Relaxed point defects in Li3Ba2TaN4 (C2/c)

Each is one defect in a periodic cell, named by the atoms that it adds and removes. Nearby atoms may have rearranged, and its site needn't be the most stable one. Unless it was free, the lattice is the bulk crystal's, which may come from another functional.

One N vacancy (Ba12Li18N23Ta6, net moment 1 μB), relaxed in r2SCANh:
59
Lattice="-5.6185 8.4787 -0.0024 -11.237 0 -0.0047 -5.3161 0 9.674" pbc="T T T"
Li -3.791 1.47 0.511
Li -9.384 4.247 0.538
Li -15.028 7.088 0.501
Ba -10.129 1.388 1.051
Ba -4.479 4.26 1.123
Ba -10.129 7.087 1.094
N -13.299 2.225 1.238
N -7.676 5.007 1.196
N -13.34 7.882 1.184
N -5.627 1.784 1.543
N -16.861 7.405 1.492
N -11.215 4.542 1.606
Li -7.081 3.28 2.214
Li -12.709 0.422 2.25
Li -12.647 6.135 2.366
Ta -6.9 6.287 2.443
Ta -6.931 0.658 2.453
Ta -12.494 3.455 2.519
N -8.296 1.832 3.223
N -8.325 7.39 3.202
N -13.847 4.576 3.272
Ba -3.781 1.496 3.79
Ba -9.25 4.442 3.839
Ba -15.033 7.226 3.801
N -11.691 8.113 3.847
N -5.996 5.35 3.875
Li -10.023 1.644 4.352
Li -15.584 4.425 4.408
Li -10.029 7.24 4.407
Li -12.126 1.223 5.342
Li -12.079 6.894 5.34
Li -6.414 4.088 5.352
Ba -7.196 1.292 5.931
Ba -18.421 6.945 5.91
N -10.361 0.566 6.024
N -15.961 3.343 6.027
Ba -12.825 4.176 6.069
N -10.342 6.199 6.087
N -13.914 0.917 6.382
N -8.273 3.772 6.38
N -13.936 6.6 6.372
Li -9.787 2.3 7
Li -15.42 5.114 7.042
Li -9.761 7.93 7.049
Ta -15.197 2.067 7.292
Ta -9.561 4.895 7.321
Ta -15.209 7.743 7.294
N -16.575 6.57 8.045
N -5.347 0.921 8.052
N -10.941 3.732 8.067
Ba -12.026 1.22 8.638
Ba -12.034 6.883 8.642
N -8.688 0.157 8.747
N -14.294 3.02 8.709
Ba -17.645 4.041 8.676
N -8.657 5.797 8.762
Li -18.283 6.794 9.24
Li -7.051 1.136 9.258
Li -12.637 3.946 9.263
